Relaxed structures: In0.125Ga0.875As/In0.375Al0.625As0.9375P0.0625 on GaAs(001)

Each layer is strained to the substrate's lattice, and an alloy is one quasirandom cell.

Bulk In0.375Al0.625As0.9375P0.0625, strained in its (001) plane (10 Al, 15 As, 6 In and 1 P atoms), relaxed in r2SCAN+rVV10:
32
Lattice="7.9917 0 0 0 7.9917 0 0 0 11.9227" pbc="T T T"
In 3.996 0.047 0.793
In 0 0.053 0.796
In 0.008 3.947 0.787
Al 3.99 3.953 0.786
As 2.107 3.979 2.326
As 5.886 3.98 2.324
As 1.998 0.009 2.44
As 5.993 0.008 2.44
Al 2.028 2.027 3.779
Al 5.959 2.022 3.785
Al 2.027 5.959 3.781
Al 5.96 5.965 3.789
As 0.002 2.102 5.121
As 3.988 1.991 5.232
As 0.003 5.897 5.164
As 3.987 6.003 5.274
In 0.037 0.03 6.691
Al 3.954 0.03 6.698
Al 0.002 3.972 6.655
Al 3.994 3.971 6.656
As 2 3.898 8.062
As 5.993 3.895 8.059
P 2.108 0.098 8.165
As 5.884 0.094 8.169
Al 2.035 1.987 9.593
Al 5.965 2.028 9.635
In 2.04 6.003 9.593
In 5.957 5.958 9.634
As 0.013 1.993 10.978
As 3.988 2.104 11.096
As 0.014 6.003 11.171
As 3.984 5.894 11.289

A superlattice of the two layers (15 Al, 47 As, 20 Ga, 13 In and 1 P atoms), relaxed in r2SCAN:
96
Lattice="7.9917 0 0 0 7.9917 0 0 0 35.1536" pbc="T T T"
Ga 0.022 4.029 0.715
Ga 3.973 4.024 0.734
In 0.024 7.962 0.66
Ga 3.971 7.96 0.723
As 5.999 4.099 2.09
As 1.993 4.007 2.187
As 5.916 7.887 2.151
As 2.072 7.987 2.247
Ga 2.01 2.012 3.631
In 5.986 2.012 3.609
Ga 2.007 5.985 3.641
Ga 5.982 5.98 3.63
As 7.988 5.994 5.049
As 0.087 1.997 5.12
As 3.912 2.004 5.136
As 3.997 5.981 5.065
Ga 0.014 4.009 6.497
Ga 3.983 4.007 6.497
Ga 0.013 7.978 6.498
Ga 3.982 7.975 6.5
As 5.994 0.001 7.906
As 2.009 4.008 7.909
As 5.983 3.995 7.889
As 1.997 7.98 7.926
Ga 2.01 2.009 9.317
Ga 5.981 2.009 9.318
Ga 2.009 5.984 9.317
Ga 5.98 5.984 9.315
As 0.001 2.074 10.701
As 0.01 5.921 10.682
As 3.982 5.998 10.744
As 3.994 1.992 10.764
Ga 0.02 4.01 12.17
Ga 3.983 4.007 12.162
In 0.022 7.982 12.235
Ga 3.978 7.978 12.185
As 5.992 4.071 13.538
As 2.008 3.993 13.62
As 5.877 7.903 13.672
As 2.119 0.008 13.756
Ga 2.047 2.04 15.117
In 5.958 2.033 15.127
Ga 5.95 5.946 15.087
Ga 2.036 5.956 15.096
As 7.985 5.983 16.435
As 0.105 2 16.558
As 3.996 5.874 16.564
As 3.901 2.108 16.686
In 0.013 4.03 18.142
Al 3.979 4.027 18.149
In 0.02 7.95 18.125
In 3.977 7.953 18.129
As 2.103 4.037 19.686
As 5.887 4.016 19.663
As 1.997 7.96 19.792
As 5.995 7.974 19.753
Al 2.027 2.03 21.076
Al 5.96 2.019 21.079
Al 5.959 5.974 21.144
Al 2.027 5.967 21.172
As 0.001 2.104 22.422
As 3.989 1.992 22.532
As 7.985 5.9 22.52
As 3.996 6.007 22.629
In 0.033 0.045 24.011
Al 3.955 0.044 24.019
Al 3.997 3.961 23.975
Al 7.99 3.961 23.976
As 2 3.894 25.374
As 5.993 3.889 25.376
P 2.107 0.101 25.476
As 5.883 0.097 25.486
Al 2.035 1.984 26.898
Al 5.966 2.026 26.944
In 2.039 6.004 26.902
In 5.961 5.957 26.945
As 0.013 1.992 28.275
As 3.989 2.102 28.388
As 0.016 6.008 28.486
As 3.985 5.901 28.598
In 4.001 0.062 30.019
In 7.986 0.068 30.027
In 0.01 3.938 30.006
Al 3.99 3.943 29.993
As 2.115 3.952 31.53
As 5.88 3.961 31.525
As 2.001 0.035 31.66
As 5.99 0.026 31.678
Al 2.03 5.952 32.931
Al 2.033 2.035 33.033
Al 5.956 2.04 33.033
Al 5.954 5.947 32.968
As 0.016 5.872 34.285
As 0 2.12 34.37
As 3.969 5.985 34.418
As 3.992 2.003 34.501
